Relaxed surfaces of ZrTaN (P4/nmm)

Miller indices refer to the conventional cell with roughly a = 3.3 Å, c = 7.9 Å. A slab's termination, or an adsorbate's site, needn't be the most stable one. Unless it was free, the lattice is the bulk crystal's, which may come from another functional.

A (001) slab (2 N, 2 Ta and 2 Zr atoms), relaxed in RPBE:
6
Lattice="3.362 0 0 0 3.362 0 0 0 20.6493" pbc="T T F"
N 0.84 0.84 7.465
Zr 2.521 2.521 7.674
Ta 0.84 0.84 9.64
Ta 2.521 2.521 11.009
Zr 0.84 0.84 12.975
N 2.521 2.521 13.184

A (001) slab with CO added as an adsorbate (1 C, 8 N, 1 O, 8 Ta and 8 Zr atoms), relaxed in RPBE with the first 12 atoms held:
26
Lattice="6.7239 0 0 0 6.7239 0 0 0 20.6493" pbc="T T F"
N 0.84 0.84 6.215
N 4.202 0.84 6.215
N 0.84 4.202 6.215
N 4.202 4.202 6.215
Zr 2.521 2.521 6.424
Zr 5.883 2.521 6.424
Zr 2.521 5.883 6.424
Zr 5.883 5.883 6.424
Ta 0.84 0.84 8.39
Ta 4.202 0.84 8.39
Ta 0.84 4.202 8.39
Ta 4.202 4.202 8.39
Ta 2.511 2.512 9.775
Ta 5.894 2.511 9.775
Ta 2.512 5.893 9.775
Ta 5.893 5.894 9.776
Zr 4.201 0.841 11.747
Zr 0.841 4.204 11.747
Zr 0.842 0.839 11.816
Zr 4.203 4.202 11.754
N 2.557 2.555 11.932
N 5.847 2.557 11.931
N 5.85 5.849 11.931
N 2.554 5.85 11.931
C 0.858 0.839 14.149
O 0.872 0.837 15.305

A (001) slab with CO added as an adsorbate (1 C, 8 N, 1 O, 8 Ta and 8 Zr atoms), relaxed in RPBE with the first 12 atoms held:
26
Lattice="6.7239 0 0 0 6.7239 0 0 0 20.6493" pbc="T T F"
N 0.84 0.84 6.215
N 4.202 0.84 6.215
N 0.84 4.202 6.215
N 4.202 4.202 6.215
Zr 2.521 2.521 6.424
Zr 5.883 2.521 6.424
Zr 2.521 5.883 6.424
Zr 5.883 5.883 6.424
Ta 0.84 0.84 8.39
Ta 4.202 0.84 8.39
Ta 0.84 4.202 8.39
Ta 4.202 4.202 8.39
Ta 2.521 2.521 9.77
Ta 5.884 2.521 9.77
Ta 2.521 5.883 9.77
Ta 5.884 5.883 9.768
Zr 0.84 0.839 11.735
Zr 4.203 0.841 11.733
Zr 0.84 4.203 11.735
Zr 4.203 4.202 11.733
N 2.523 2.521 11.948
N 5.884 2.521 11.946
N 2.523 5.883 11.948
N 5.884 5.883 11.943
C 1.749 5.883 15.97
O 2.786 5.883 16.445
